Relaxed structures: Pbcn Mo2C(010) on Fm-3m Ag(111)

3 cells of Mo2C(010) on 10 of Ag(111), with [001] along [1-21]; the film is strained by +1.9% and −4.0% in the plane and +1.1% along its normal. The learned potential PET-MAD placed the film on the substrate, for up to three pairs of terminations. DFT then relaxed up to 6 Å on each side of the interface, with the rest of the substrate held and the rest of the film rigid, and the same atoms of each slab alone.

The strained slab of Pbcn Mo2C(010) alone (24 C and 48 Mo atoms), relaxed in r2SCAN+rVV10:
72
Lattice="0 5.0002 0 -14.4344 0 0 0 0 24" pbc="T T F"
C -13.053 2.519 6.59
C -8.241 2.519 6.59
C -3.43 2.519 6.59
Mo -12.084 0.834 6.781
Mo -7.272 0.834 6.781
Mo -2.461 0.834 6.781
Mo -14.013 4.209 6.779
Mo -9.201 4.209 6.779
Mo -4.39 4.209 6.779
C -10.643 0.021 8.086
C -5.831 0.021 8.086
C -1.02 0.021 8.086
Mo -14.212 1.681 8.274
Mo -9.4 1.681 8.274
Mo -4.589 1.681 8.274
Mo -11.887 3.362 8.272
Mo -7.075 3.362 8.272
Mo -2.264 3.362 8.272
Mo -11.887 0.861 9.667
Mo -7.075 0.861 9.667
Mo -2.264 0.861 9.667
C -10.645 2.522 9.741
C -5.833 2.522 9.741
C -1.022 2.522 9.741
Mo -14.213 4.181 9.666
Mo -9.402 4.181 9.666
Mo -4.59 4.181 9.666
C -13.05 0.021 11.236
C -8.239 0.021 11.236
C -3.427 0.021 11.236
Mo -14.271 1.682 11.245
Mo -9.46 1.682 11.245
Mo -4.649 1.682 11.245
Mo -11.829 3.36 11.245
Mo -7.017 3.36 11.245
Mo -2.206 3.36 11.245
Mo -11.824 0.855 12.747
Mo -7.013 0.855 12.747
Mo -2.201 0.855 12.747
Mo -14.276 4.188 12.746
Mo -9.465 4.188 12.746
Mo -4.653 4.188 12.746
C -13.05 2.522 12.758
C -8.239 2.522 12.758
C -3.427 2.522 12.758
C -10.647 0.02 14.273
C -5.835 0.02 14.273
C -1.024 0.02 14.273
Mo -14.237 1.681 14.3
Mo -9.426 1.681 14.3
Mo -4.614 1.681 14.3
Mo -11.865 3.36 14.303
Mo -7.053 3.36 14.303
Mo -2.242 3.36 14.303
Mo -11.882 0.852 15.764
Mo -7.071 0.852 15.764
Mo -2.259 0.852 15.764
C -10.643 2.52 15.837
C -5.832 2.52 15.837
C -1.02 2.52 15.837
Mo -14.213 4.183 15.755
Mo -9.401 4.183 15.755
Mo -4.59 4.183 15.755
Mo -14.06 1.694 17.163
Mo -9.248 1.694 17.163
Mo -4.437 1.694 17.163
Mo -12.043 3.343 17.161
Mo -7.232 3.343 17.161
Mo -2.421 3.343 17.161
C -13.056 0.016 17.366
C -8.244 0.016 17.366
C -3.433 0.016 17.366

The interface (50 Ag, 24 C and 48 Mo atoms), relaxed in r2SCAN+rVV10:
122
Lattice="0 5.0002 0 -14.4344 0 0 0 0 35.84" pbc="T T F"
Ag -11.546 1.666 6.713
Ag -8.659 1.666 6.713
Ag -5.772 1.666 6.713
Ag -2.886 1.666 6.713
Ag 0.001 1.666 6.713
Ag -12.99 4.166 6.713
Ag -10.103 4.166 6.713
Ag -7.216 4.166 6.713
Ag -4.329 4.166 6.713
Ag -1.442 4.166 6.713
Ag -12.99 2.496 9.072
Ag -10.103 2.496 9.072
Ag -7.216 2.496 9.072
Ag -4.329 2.496 9.072
Ag -1.442 2.496 9.072
Ag -11.546 4.996 9.072
Ag -8.659 4.996 9.072
Ag -5.773 4.996 9.072
Ag -2.886 4.996 9.072
Ag 0.001 4.996 9.072
Ag -12.991 0.833 11.421
Ag -10.104 0.833 11.421
Ag -7.217 0.833 11.421
Ag -4.33 0.833 11.421
Ag -1.443 0.833 11.421
Ag -11.547 3.334 11.421
Ag -8.661 3.334 11.421
Ag -5.774 3.334 11.421
Ag -2.887 3.334 11.421
Ag 0 3.334 11.421
Ag -5.774 1.678 13.748
Ag -12.989 4.165 13.744
Ag -4.329 4.151 13.749
Ag -8.659 1.646 13.808
Ag -14.424 1.679 13.779
Ag -11.551 1.665 13.779
Ag -2.884 1.657 13.783
Ag -10.108 4.122 13.771
Ag -7.217 4.162 13.771
Ag -1.426 4.154 13.781
Ag -14.377 0.048 16.121
Ag -5.749 0.047 16.075
Ag -1.436 2.436 16.132
Ag -7.204 2.503 16.123
Ag -8.705 4.872 16.13
Ag -2.877 4.902 16.087
Ag -11.542 4.965 16.068
Ag -10.08 2.35 16.207
Ag -4.323 2.485 16.159
Ag -12.998 2.579 16.174
C -11.577 2.481 18.244
C -6.77 2.457 18.318
C -1.95 2.504 18.315
Mo -12.842 0.933 18.518
Mo -10.308 4.026 18.527
Mo -8.031 0.942 18.555
Mo -3.239 1.005 18.556
Mo -5.484 3.953 18.555
Mo -0.689 4.022 18.552
Mo -10.301 1.638 19.809
Mo -5.484 1.6 19.847
Mo -0.682 1.632 19.842
Mo -12.855 3.322 19.808
Mo -8.038 3.33 19.846
Mo -3.236 3.361 19.844
C -11.579 4.981 19.82
C -6.758 4.962 19.823
C -1.962 4.999 19.822
Mo -12.721 0.816 21.425
Mo -7.914 0.814 21.44
Mo -3.101 0.818 21.444
C -13.977 2.486 21.386
C -9.179 2.475 21.387
C -4.359 2.481 21.397
Mo -10.435 4.146 21.425
Mo -5.619 4.144 21.446
Mo -0.807 4.148 21.439
Mo -10.405 1.651 22.899
Mo -5.591 1.652 22.908
Mo -0.774 1.654 22.903
Mo -12.751 3.31 22.897
Mo -7.948 3.307 22.904
Mo -3.129 3.31 22.907
C -13.978 4.982 22.885
C -9.177 4.98 22.885
C -4.36 4.981 22.891
Mo -12.805 0.809 24.438
Mo -7.993 0.809 24.438
Mo -3.182 0.809 24.438
C -11.578 2.481 24.441
C -6.767 2.481 24.441
C -1.955 2.481 24.441
Mo -10.349 4.151 24.438
Mo -5.538 4.151 24.438
Mo -0.726 4.151 24.438
Mo -10.346 1.655 25.929
Mo -5.535 1.655 25.929
Mo -0.723 1.655 25.929
Mo -12.809 3.303 25.927
Mo -7.998 3.303 25.927
Mo -3.186 3.303 25.927
C -11.578 4.979 25.923
C -6.766 4.979 25.923
C -1.955 4.979 25.923
Mo -12.707 0.82 27.506
Mo -7.896 0.82 27.506
Mo -3.084 0.82 27.506
C -13.984 2.477 27.527
C -9.173 2.477 27.527
C -4.361 2.477 27.527
Mo -10.451 4.137 27.509
Mo -5.639 4.137 27.509
Mo -0.828 4.137 27.509
Mo -10.453 1.477 28.746
Mo -5.642 1.477 28.746
Mo -0.831 1.477 28.746
Mo -12.707 3.477 28.749
Mo -7.895 3.477 28.749
Mo -3.084 3.477 28.749
C -13.98 4.98 29.109
C -9.169 4.98 29.109
C -4.357 4.98 29.109

The strained slab of Pbcn Mo2C(010) alone (24 C and 48 Mo atoms), relaxed in r2SCAN+rVV10:
72
Lattice="0 5.0002 0 -14.4344 0 0 0 0 24" pbc="T T F"
C -11.577 2.482 6.606
C -6.765 2.482 6.606
C -1.954 2.482 6.606
Mo -12.866 0.98 6.939
Mo -8.054 0.98 6.939
Mo -3.243 0.98 6.939
Mo -10.288 3.984 6.939
Mo -5.477 3.984 6.939
Mo -0.665 3.984 6.939
Mo -10.291 1.628 8.146
Mo -5.479 1.628 8.146
Mo -0.668 1.628 8.146
Mo -12.862 3.336 8.146
Mo -8.051 3.336 8.146
Mo -3.239 3.336 8.146
C -11.576 4.982 8.155
C -6.765 4.982 8.155
C -1.954 4.982 8.155
C -13.982 2.482 9.721
C -9.171 2.482 9.721
C -4.359 2.482 9.721
Mo -12.719 0.814 9.766
Mo -7.907 0.814 9.766
Mo -3.096 0.814 9.766
Mo -10.434 4.151 9.767
Mo -5.623 4.151 9.767
Mo -0.811 4.151 9.767
Mo -10.393 1.659 11.248
Mo -5.581 1.659 11.248
Mo -0.77 1.659 11.248
Mo -12.76 3.306 11.247
Mo -7.949 3.306 11.247
Mo -3.137 3.306 11.247
C -13.982 4.983 11.22
C -9.171 4.983 11.22
C -4.359 4.983 11.22
Mo -12.803 0.811 12.774
Mo -7.992 0.811 12.774
Mo -3.181 0.811 12.774
C -11.577 2.483 12.777
C -6.766 2.483 12.777
C -1.954 2.483 12.777
Mo -10.348 4.153 12.774
Mo -5.537 4.153 12.774
Mo -0.725 4.153 12.774
Mo -10.345 1.657 14.265
Mo -5.534 1.657 14.265
Mo -0.722 1.657 14.265
Mo -12.808 3.305 14.263
Mo -7.997 3.305 14.263
Mo -3.185 3.305 14.263
C -11.577 4.981 14.259
C -6.765 4.981 14.259
C -1.954 4.981 14.259
Mo -12.706 0.822 15.842
Mo -7.895 0.822 15.842
Mo -3.083 0.822 15.842
Mo -10.45 4.139 15.845
Mo -5.638 4.139 15.845
Mo -0.827 4.139 15.845
C -13.983 2.479 15.863
C -9.172 2.479 15.863
C -4.36 2.479 15.863
Mo -10.452 1.479 17.082
Mo -5.641 1.479 17.082
Mo -0.829 1.479 17.082
Mo -12.706 3.479 17.085
Mo -7.894 3.479 17.085
Mo -3.083 3.479 17.085
C -13.979 4.982 17.446
C -9.168 4.982 17.446
C -4.356 4.982 17.446
